Relaxed surfaces of Ru3Ge7 (Im-3m)

Miller indices refer to the conventional cell with roughly a = 8.8 Å. A slab's termination, or an adsorbate's site, needn't be the most stable one. Unless it was free, the lattice is the bulk crystal's, which may come from another functional.

A (111) slab (70 Ge and 30 Ru atoms), relaxed in r2SCAN:
100
Lattice="12.2732 0 0 6.1366 10.6289 0 0 0 26.7721" pbc="T T F"
Ge 0 0 7.338
Ru 2.243 1.295 7.984
Ru 10.031 1.295 7.984
Ru 6.137 8.039 7.984
Ge 12.273 4.893 8.082
Ge 10.374 8.182 8.082
Ge 14.172 8.182 8.082
Ge 4.541 0.758 8.415
Ge 7.732 0.758 8.415
Ge 2.927 3.554 8.415
Ge 9.347 3.554 8.415
Ge 4.522 6.318 8.415
Ge 7.751 6.318 8.415
Ge 12.273 2.315 8.733
Ge 8.142 9.471 8.733
Ge 16.405 9.471 8.733
Ru 10.192 5.884 8.846
Ru 14.355 5.884 8.846
Ru 12.273 9.489 8.846
Ge 12.273 7.086 9.651
Ge 6.137 3.543 9.866
Ru 6.137 1.126 10.399
Ge 2.055 1.186 10.41
Ge 10.218 1.186 10.41
Ru 4.044 4.751 10.399
Ru 8.229 4.751 10.399
Ge 6.137 8.256 10.41
Ge 10.737 4.433 10.873
Ge 13.809 4.433 10.873
Ge 9.207 7.083 10.873
Ge 15.339 7.083 10.873
Ge 10.743 9.743 10.873
Ge 13.803 9.743 10.873
Ru 12.273 2.398 11.274
Ru 8.213 9.43 11.274
Ru 16.333 9.43 11.274
Ge 4.145 2.393 11.369
Ge 8.128 2.393 11.369
Ge 6.137 5.843 11.369
Ge 0 0 11.749
Ge 12.273 7.086 12.238
Ge 6.137 1.229 12.949
Ru 12.273 4.638 12.89
Ge 4.132 4.7 12.949
Ge 8.141 4.7 12.949
Ru 10.153 8.31 12.89
Ru 14.393 8.31 12.89
Ge 3.041 0 13.386
Ge 9.232 0 13.386
Ge 1.52 2.633 13.386
Ge 10.753 2.633 13.386
Ge 4.616 7.995 13.386
Ge 7.657 7.995 13.386
Ge 10.269 5.929 13.823
Ge 14.277 5.929 13.823
Ge 12.273 9.4 13.823
Ru 4.016 2.319 13.882
Ru 8.257 2.319 13.882
Ru 6.137 5.991 13.882
Ge 6.137 3.543 14.534
Ge 0 0 15.023
Ge 12.273 4.786 15.404
Ge 10.281 8.236 15.404
Ge 14.265 8.236 15.404
Ru 2.077 1.199 15.498
Ru 10.196 1.199 15.498
Ru 6.137 8.231 15.498
Ge 4.607 0.886 15.899
Ge 7.667 0.886 15.899
Ge 3.071 3.546 15.899
Ge 9.202 3.546 15.899
Ge 4.601 6.196 15.899
Ge 7.672 6.196 15.899
Ge 12.273 2.373 16.362
Ru 10.18 5.878 16.373
Ru 14.366 5.878 16.373
Ge 8.191 9.443 16.362
Ge 16.355 9.443 16.362
Ru 12.273 9.502 16.373
Ge 12.273 7.086 16.906
Ge 6.137 3.543 17.121
Ru 6.137 1.14 17.926
Ru 4.055 4.745 17.926
Ru 8.218 4.745 17.926
Ge 2.005 1.158 18.039
Ge 10.268 1.158 18.039
Ge 6.137 8.314 18.039
Ge 10.659 4.311 18.357
Ge 13.887 4.311 18.357
Ge 9.063 7.075 18.357
Ge 15.483 7.075 18.357
Ge 10.677 9.871 18.357
Ge 13.869 9.871 18.357
Ge 4.238 2.447 18.69
Ge 8.035 2.447 18.69
Ge 6.137 5.736 18.69
Ru 12.273 2.589 18.788
Ru 8.379 9.334 18.788
Ru 16.167 9.334 18.788
Ge 0 0 19.434

A (211) slab (42 Ge and 18 Ru atoms), relaxed in r2SCAN:
60
Lattice="7.5157 0 0 0 12.2732 0 0 0 25.0489" pbc="T T F"
Ge 3.094 0.103 7.317
Ge 0.726 9.78 7.702
Ge 3.813 4.6 8.163
Ge 3.838 7.806 8.216
Ru 5.63 6.189 8.369
Ru 3.361 10.287 8.428
Ge 5.784 10.473 8.437
Ge 5.767 1.958 8.549
Ru 3.381 2.164 8.471
Ge 0.728 6.181 8.648
Ge 1.115 1.668 9.347
Ru 1.75 4.077 9.533
Ru 1.74 8.308 9.533
Ge 6.698 4.172 9.576
Ge 6.676 8.157 9.608
Ge 4.182 0.069 9.712
Ru 6.739 0.059 9.677
Ge 1.394 10.875 9.935
Ge 3.748 3.07 10.779
Ge 5.052 6.129 10.77
Ge 2.451 6.174 10.766
Ge 3.743 9.235 10.755
Ge 6.245 10.72 11.626
Ge 6.316 1.548 11.656
Ru 5.806 4.033 11.946
Ge 0.843 4.138 11.867
Ge 0.841 8.163 11.895
Ru 0.772 12.266 11.894
Ru 5.813 8.237 11.965
Ge 3.275 0.005 12.08
Ge 6.746 6.132 12.969
Ru 4.215 2.103 13.103
Ru 4.208 10.173 13.084
Ge 1.662 1.998 13.182
Ru 1.733 6.144 13.155
Ge 1.664 10.246 13.153
Ge 3.705 4.589 13.393
Ge 3.776 7.69 13.423
Ge 4.969 0.008 14.279
Ge 6.273 3.066 14.27
Ge 6.278 9.175 14.294
Ge 0.054 12.235 14.283
Ge 1.111 7.534 15.114
Ge 5.839 6.068 15.337
Ru 3.282 6.077 15.372
Ge 3.345 10.253 15.441
Ge 3.323 1.964 15.473
Ru 0.755 2.06 15.516
Ru 0.765 10.102 15.516
Ge 1.39 4.468 15.702
Ge 1.777 12.229 16.401
Ge 4.254 4.178 16.5
Ru 6.64 3.973 16.578
Ge 4.237 7.937 16.612
Ru 6.66 8.122 16.621
Ru 4.391 12.221 16.68
Ge 6.183 10.604 16.833
Ge 6.208 1.537 16.886
Ge 1.78 8.63 17.347
Ge 6.927 6.033 17.731

A (110) slab (56 Ge and 24 Ru atoms), relaxed in r2SCAN:
80
Lattice="8.6784 0 0 0 12.2732 0 0 0 26.6932" pbc="T T F"
Ge 6.509 3.068 7.404
Ge 6.509 9.205 7.404
Ru 4.501 2.186 8.226
Ru 8.516 3.951 8.226
Ru 8.516 8.322 8.226
Ru 4.501 10.087 8.226
Ge 3.137 0 8.358
Ge 5.743 0 8.397
Ge 1.202 6.137 8.358
Ge 7.275 6.137 8.397
Ge 0.064 1.643 8.914
Ge 4.275 4.493 8.914
Ge 4.275 7.78 8.914
Ge 0.064 10.63 8.914
Ru 1.431 0 10.25
Ru 7.357 0 10.249
Ru 2.909 6.137 10.25
Ru 5.661 6.137 10.249
Ge 2.979 2.025 10.273
Ge 5.795 2.008 10.345
Ge 1.36 4.111 10.273
Ge 7.223 4.128 10.345
Ge 7.223 8.145 10.345
Ge 1.36 8.162 10.273
Ge 2.979 10.248 10.273
Ge 5.795 10.265 10.345
Ge 0.044 1.504 11.821
Ge 4.295 4.633 11.821
Ge 4.295 7.64 11.821
Ge 0.044 10.769 11.821
Ge 2.957 0 12.251
Ge 5.781 0 12.283
Ge 1.382 6.137 12.251
Ge 7.236 6.137 12.283
Ru 4.344 2.102 12.387
Ru 8.673 4.034 12.387
Ru 8.673 8.239 12.387
Ru 4.344 10.171 12.387
Ge 2.17 3.068 13.33
Ge 2.17 9.205 13.33
Ge 6.509 3.068 13.363
Ge 6.509 9.205 13.363
Ru 0.005 2.102 14.306
Ru 4.334 4.034 14.306
Ru 4.334 8.239 14.306
Ru 0.005 10.171 14.306
Ge 1.442 0 14.41
Ge 7.296 0 14.442
Ge 2.897 6.137 14.41
Ge 5.721 6.137 14.442
Ge 4.383 1.504 14.872
Ge 8.635 4.633 14.872
Ge 8.635 7.64 14.872
Ge 4.383 10.769 14.872
Ge 1.455 2.008 16.348
Ge 2.884 4.128 16.348
Ge 2.884 8.145 16.348
Ge 1.455 10.265 16.348
Ru 3.018 0 16.444
Ru 5.77 0 16.443
Ge 7.319 2.025 16.42
Ge 5.699 4.111 16.42
Ru 1.322 6.137 16.444
Ru 7.248 6.137 16.443
Ge 5.699 8.162 16.42
Ge 7.319 10.248 16.42
Ge 4.403 1.643 17.779
Ge 8.614 4.493 17.779
Ge 8.614 7.78 17.779
Ge 4.403 10.63 17.779
Ge 1.404 0 18.296
Ge 7.476 0 18.335
Ge 2.936 6.137 18.296
Ge 5.541 6.137 18.335
Ru 0.162 2.186 18.467
Ru 4.177 3.951 18.467
Ru 4.177 8.322 18.467
Ru 0.162 10.087 18.467
Ge 2.17 3.068 19.289
Ge 2.17 9.205 19.289

A (321) slab (70 Ge and 30 Ru atoms), relaxed in r2SCAN with the first 37 atoms held:
100
Lattice="7.5157 0 0 -2.5052 18.7476 0 0 0 26.8439" pbc="T T F"
Ge 4.204 8.989 11.183
Ge 5.817 0.384 11.849
Ru 3.296 0.494 11.944
Ge 4.204 12.867 11.929
Ru -0.79 13.005 11.882
Ge 3.758 3.013 12.096
Ge 1.253 7.7 12.096
Ru 5.801 4.476 12.614
Ge 1.699 16.978 12.595
Ge 3.758 6.026 12.676
Ge -0.087 10.713 12.676
Ge 2.592 10.713 12.676
Ge -1.253 15.4 12.676
Ru 4.22 16.95 12.738
Ge 0.806 4.448 12.756
Ge 1.253 13.726 13.256
Ge -1.253 18.413 13.256
Ru 1.715 2.184 13.407
Ge 5.817 8.559 13.422
Ge 6.71 2.294 13.503
Ru 3.296 8.421 13.47
Ge -0.806 6.172 14.249
Ru 1.715 6.309 14.201
Ge 5.817 12.436 14.168
Ru 3.296 12.546 14.263
Ge 3.758 1.004 14.415
Ge 3.758 15.065 14.415
Ge 4.204 10.282 14.914
Ru -1.715 16.528 14.933
Ge 2.418 4.017 14.995
Ge 5.098 4.017 14.995
Ge 1.253 8.704 14.995
Ge 3.758 18.078 14.995
Ru -0.79 10.255 15.057
Ge 0.806 16.5 15.076
Ge 3.758 7.03 15.575
Ge 1.253 11.717 15.575
Ru -1.296 13.618 7.536
Ge 1.011 14.105 7.529
Ge -1.091 16.225 7.56
Ge 3.345 10.493 7.815
Ru 0.65 17.865 7.993
Ge 1.342 0.705 8.103
Ge -1.11 11.268 8.081
Ru 1.27 11.828 8.115
Ge 0.521 5.26 8.168
Ge 3.405 17.787 8.163
Ge 3.812 13.035 8.483
Ge -0.996 8.665 8.631
Ru 4.399 15.45 8.73
Ru 0.871 3.012 8.91
Ge 3.257 3.22 9
Ge 1.875 15.863 8.993
Ge 4.239 0.809 9.61
Ru 6.776 0.906 9.571
Ge 3.247 6.978 9.64
Ru 0.828 7.158 9.588
Ge 1.26 9.69 9.682
Ge -1.175 14.319 9.815
Ge 6.222 3.357 10.126
Ru 3.176 11.216 10.213
Ge 1.237 12.74 10.371
Ge 0.03 17.433 10.359
Ge 4.977 17.362 10.368
Ge 1.672 4.893 10.453
Ru 4.2 4.898 10.453
Ge 5.719 11.117 10.531
Ge 6.269 6.356 10.809
Ge 1.248 1.655 10.965
Ru -0.757 8.87 11.121
Ge 3.406 15.179 11.108
Ru 0.835 15.138 11.151
Ge -0.846 14.273 15.688
Ru 5.823 1.739 15.785
Ge 0.862 1.857 15.781
Ru 1.673 14.238 15.792
Ge -0.751 18.274 16.45
Ge 0.881 5.765 16.529
Ru 1.71 18.355 16.502
Ru 5.82 5.88 16.584
Ge 6.225 8.424 16.675
Ge 3.73 13.043 16.681
Ge 6.853 3.64 17.093
Ge 2.528 16.149 17.086
Ge 3.719 1.953 17.227
Ru 0.867 9.847 17.236
Ge 3.372 9.827 17.187
Ru 1.943 3.586 17.345
Ge 5.115 15.883 17.283
Ge -1.181 11.285 17.38
Ge 6.41 0.117 17.636
Ge 3.721 5.159 17.827
Ru -1.777 13.656 17.963
Ge 0.617 13.665 17.958
Ru 4.224 7.626 18.054
Ge 1.76 7.749 18.089
Ge -0.788 6.941 18.744
Ge 1.876 11.47 18.733
Ru 4.277 11.658 18.712
Ge 4.558 9.451 19.526
